Relaxed point defects in Nb4N3 (I4/mmm)

Each is one defect in a periodic cell, named by the atoms that it adds and removes. Nearby atoms may have rearranged, and its site needn't be the most stable one. Unless it was free, the lattice is the bulk crystal's, which may come from another functional.

Os in place of one Nb atom (N30Nb39Os), relaxed in r2SCAN:
70
Lattice="-4.3971 0 8.6096 -8.7942 4.3971 0 -6.5956 -6.5956 -4.3048" pbc="T T T"
Nb -10.972 -4.389 -4.289
Nb -8.774 -4.391 -2.233
Nb -13.191 -0.004 -2.236
N -10.995 0.014 -2.153
N -10.982 -4.403 -2.135
N -6.586 -4.403 -2.121
Nb -15.385 -2.207 -2.088
N -13.188 -2.193 -2.143
Nb -10.987 -2.193 -2.076
N -8.789 -2.206 -2.146
Nb -6.593 -2.203 -2.121
Nb -10.993 -4.395 -0.007
N -8.782 -4.395 -0.02
Nb -17.578 -2.195 0.009
Nb -13.195 -2.196 0.007
Nb -8.788 -2.2 0.007
Nb -4.404 -2.195 -0.005
N -13.188 0.005 -0.011
Nb -10.988 -0.004 0.01
N -8.786 0.016 -0.01
Nb -6.584 0 0.001
N -4.382 0.006 -0.009
Nb -2.174 0.017 0.004
Nb -8.789 2.191 0.003
Nb -6.59 -4.395 0.066
Nb -10.991 -2.189 2.009
Nb -15.388 -2.208 2.057
Nb -6.591 -2.178 2.057
Nb -10.991 2.223 2.051
Nb -6.599 2.213 2.052
Nb -13.154 -4.382 2.218
Nb -8.843 -4.396 2.198
N -17.588 -2.186 2.175
N -13.186 -2.199 2.17
N -8.794 -2.206 2.172
N -4.393 -2.213 2.156
N -15.398 0.006 2.173
Nb -13.172 -0.013 2.222
N -10.984 0.016 2.168
Nb -8.79 -0.017 2.23
N -6.591 0.018 2.164
Nb -4.391 -0.017 2.231
N -2.191 0.018 2.158
N -8.793 2.185 2.155
N -10.993 -4.398 2.27
N -10.988 -6.544 4.283
Nb -17.609 -2.184 4.32
N -15.387 -2.196 4.297
Nb -13.167 -2.21 4.313
N -10.991 -2.233 4.262
Nb -8.812 -2.21 4.319
N -6.604 -2.202 4.296
Nb -15.409 -0.004 4.295
Nb -10.987 0.016 4.314
Nb -6.588 0 4.32
Nb -13.193 2.208 4.317
N -10.992 2.188 4.294
Nb -8.787 2.206 4.313
N -6.594 2.198 4.291
Os -10.999 -4.384 4.38
Nb -4.395 -0.011 6.326
Nb -13.19 -0.019 6.362
Nb -8.792 -0.015 6.356
N -8.793 -2.208 6.462
Nb -6.592 -2.178 6.536
N -10.989 0.01 6.46
N -6.59 0.017 6.474
N -13.189 2.183 6.469
Nb -10.989 2.222 6.532
N -8.778 2.186 6.475

Os in place of one N atom (N29Nb40Os), relaxed in r2SCAN:
70
Lattice="-4.3971 0 8.6096 -8.7942 4.3971 0 -6.5956 -6.5956 -4.3048" pbc="T T T"
N -11.102 -4.404 -2.197
Nb -8.991 -4.391 -2.207
N -13.187 -2.219 -2.154
Nb -12.988 -0.002 -2.172
Os -6.59 -4.395 -2.148
Nb -15.407 -2.395 -2.126
Nb -10.991 -2.197 -2.081
N -8.796 -2.168 -2.148
Nb -6.574 -1.999 -2.11
N -10.875 0.008 -2.083
Nb -11.032 -4.397 -0.05
Nb -8.786 -6.583 -0.012
N -8.832 -4.395 0.016
Nb -13.21 -2.19 -0.007
Nb -8.768 -2.212 -0.004
Nb -4.395 -2.2 0.013
Nb -10.958 -0.018 0.043
N -8.776 -0.016 0.004
Nb -6.586 -0.016 0.001
N -4.391 0.003 -0.003
Nb -2.196 -0.002 -0.009
Nb -8.782 2.172 -0.019
N -13.152 -0.001 0.054
Nb -6.589 -4.399 0.259
N -10.997 -4.394 1.998
Nb -15.381 -2.216 2.098
Nb -10.991 -2.179 2.06
Nb -6.596 -2.183 2.096
N -6.609 -0.006 2.144
N -2.235 -0.022 2.141
N -8.816 2.086 2.138
Nb -11.012 2.185 2.054
Nb -6.615 2.186 2.081
Nb -13.217 -4.39 2.219
Nb -8.792 -4.394 2.211
N -17.584 -2.176 2.153
N -13.183 -2.194 2.152
N -8.795 -2.217 2.166
N -4.396 -2.202 2.171
N -10.983 -0.008 2.173
Nb -8.787 -0.041 2.237
Nb -4.421 -0.023 2.228
N -15.377 -0.002 2.327
Nb -13.161 -0.001 2.253
Nb -10.992 -4.391 4.06
Nb -15.382 -4.385 4.283
Nb -17.6 -2.195 4.314
N -15.386 -2.193 4.318
Nb -13.173 -2.202 4.315
N -10.983 -2.157 4.264
Nb -8.792 -2.186 4.329
N -6.589 -2.193 4.323
Nb -10.984 0.031 4.294
Nb -6.604 -0.008 4.295
Nb -13.182 2.224 4.32
N -10.993 2.218 4.294
Nb -8.797 2.213 4.298
N -6.614 2.198 4.297
Nb -15.382 0.003 4.378
Nb -13.166 0.02 6.382
Nb -8.769 0.025 6.378
N -6.588 0.003 6.443
Nb -4.393 -0.018 6.357
N -8.798 2.21 6.441
N -8.754 -2.168 6.479
Nb -6.567 -2.177 6.544
N -10.963 0.113 6.451
N -13.167 2.211 6.462
Nb -10.982 2.24 6.528
N -13.19 4.36 8.557
